Relaxed surfaces of ThSTe (Pnma)

Miller indices refer to the conventional cell with roughly a = 7.9 Å, b = 4.3 Å, c = 9.2 Å. A slab's termination, or an adsorbate's site, needn't be the most stable one. Unless it was free, the lattice is the bulk crystal's, which may come from another functional.

A (001) slab (8 S, 8 Te and 8 Th atoms), relaxed in r2SCAN:
24
Lattice="4.4935 0 0 0 7.8862 0 0 0 32.095" pbc="T T F"
Te 3.37 6.674 6.539
Th 1.123 5.65 8.303
S 1.123 2.888 8.674
S 3.37 5.219 10.021
Th 3.37 2.477 10.399
Te 1.123 7.874 10.64
Te 1.123 3.853 12.371
Th 3.37 6.36 12.686
S 3.37 1.283 13.165
S 1.123 6.894 14.388
Th 1.123 1.814 14.896
Te 3.37 4.32 15.269
Te 3.37 0.377 16.826
Th 1.123 5.757 17.199
S 1.123 2.951 17.707
S 3.37 5.226 18.93
Th 3.37 2.417 19.409
Te 1.123 7.796 19.724
Te 1.123 3.931 21.455
Th 3.37 6.42 21.696
S 3.37 1.275 22.074
S 1.123 6.831 23.421
Th 1.123 1.707 23.792
Te 3.37 2.731 25.556
